Relaxed point defects in Ga7AlP8 (F-43m)

Each is one defect in a periodic cell, named by the atoms that it adds and removes. Nearby atoms may have rearranged, and its site needn't be the most stable one. Unless it was free, the lattice is the bulk crystal's, which may come from another functional.

Cd in place of one Al atom (Al3CdGa28P32, charge -1), relaxed in r2SCAN:
64
Lattice="0 10.912 0 -10.912 0 0 0 0 10.912" pbc="T T T"
Al -0.001 5.453 0.002
Al -5.456 10.907 0
P -6.825 1.346 1.343
P -9.561 4.084 1.343
P -1.345 6.827 1.344
P -4.083 9.564 1.343
P -1.362 1.364 1.361
P -4.09 4.09 1.367
P -6.816 6.818 1.366
P -9.544 9.546 1.36
Ga -2.726 0.004 2.726
Ga -10.91 2.728 2.728
Ga -5.479 2.713 2.708
Ga -8.194 5.431 2.707
Ga -2.71 5.481 2.709
Ga -10.904 8.182 2.726
Ga -5.427 8.198 2.709
Ga -8.181 10.91 2.729
P -6.894 4.015 4.013
P -4.01 6.898 4.011
P -9.567 1.342 4.089
P -4.089 1.37 4.089
P -1.369 4.09 4.089
P -9.539 6.817 4.089
P -6.818 9.54 4.089
P -1.343 9.565 4.082
Ga -5.451 -0.001 5.449
Ga -8.193 2.714 5.427
Ga -10.908 5.455 5.45
Cd -5.448 5.463 5.449
Ga -2.709 8.199 5.427
Ga -2.709 2.713 5.478
Ga -8.196 8.199 5.477
Al -0.001 10.907 5.456
P -1.344 1.346 6.824
P -6.813 1.37 6.813
P -9.537 4.093 6.813
P -1.367 6.817 6.815
P -4.091 9.542 6.816
P -9.561 9.564 6.825
P -4.013 4.015 6.894
P -6.894 6.897 6.895
Ga -8.177 0.009 8.175
Ga -10.901 2.732 8.175
Ga -5.427 2.714 8.193
Ga -2.707 5.43 8.195
Ga -8.194 5.481 8.193
Ga -10.911 8.178 8.179
Ga -5.477 8.201 8.195
Ga -2.73 10.91 8.18
P -9.545 1.365 9.545
P -6.814 4.094 9.536
P -4.091 6.816 9.538
P -1.362 9.545 9.544
P -4.09 1.341 9.567
P -1.342 4.083 9.562
P -9.568 6.818 9.566
P -6.826 9.566 9.561
Ga -10.908 0 10.907
Ga -8.175 2.733 10.9
Ga -2.729 2.728 10.909
Ga -5.451 5.455 10.908
Ga -8.18 8.178 10.909
Ga -2.728 8.181 10.903

Cd in place of one Al atom (Al3CdGa28P32, charge +1), loosely relaxed in r2SCAN:
64
Lattice="0 10.912 0 -10.912 0 0 0 0 10.912" pbc="T T T"
Ga -8.183 2.729 0.005
Ga -2.753 8.159 0.02
Al -0.048 5.46 0.099
Al -5.452 10.864 0.099
P -4.046 4.013 1.179
P -6.899 6.866 1.179
P -1.338 1.342 1.371
P -6.822 1.374 1.383
P -9.538 4.09 1.383
P -1.453 6.801 1.444
P -4.111 9.459 1.444
P -9.569 9.574 1.371
Ga -5.355 2.722 2.611
Ga -8.19 5.557 2.611
Ga -8.181 0.012 2.738
Ga -10.899 2.731 2.738
Ga -2.841 5.329 2.688
Ga -5.583 8.071 2.688
Ga -0.009 8.175 2.713
Ga -2.737 10.903 2.714
P -6.493 4.419 3.787
P -4.73 6.182 3.866
P -4.074 1.375 4.07
P -9.441 1.47 4.105
P -1.387 4.08 4.087
P -9.537 6.838 4.07
P -6.832 9.525 4.087
P -1.305 9.606 4.08
Ga -5.457 0.013 5.399
Ga -8.004 2.908 5.435
Ga -10.899 5.455 5.399
Al -10.833 0.079 5.467
Ga -2.682 2.683 5.461
Ga -8.229 8.23 5.461
Ga -2.499 8.413 5.673
Cd -5.443 5.47 6.139
P -1.331 1.344 6.83
P -6.767 1.4 6.789
P -9.512 4.145 6.789
P -1.361 6.771 6.816
P -9.568 9.581 6.83
P -4.141 9.551 6.817
P -3.913 3.866 7.038
P -7.046 6.999 7.038
Ga -8.176 0.052 8.148
Ga -10.86 2.735 8.148
Ga -0.018 8.205 8.187
Ga -2.706 10.895 8.187
Ga -5.425 2.632 8.284
Ga -2.683 5.42 8.256
Ga -8.279 5.486 8.284
Ga -5.492 8.229 8.256
P -9.537 1.375 9.539
P -6.843 4.068 9.532
P -4.096 6.816 9.531
P -4.081 1.245 9.608
P -1.275 4.08 9.564
P -9.667 6.831 9.608
P -1.387 9.525 9.57
P -6.832 9.637 9.564
Ga -2.646 2.65 10.824
Ga -8.262 8.265 10.825
Ga -10.907 0.005 10.892
Ga -5.474 5.438 10.852
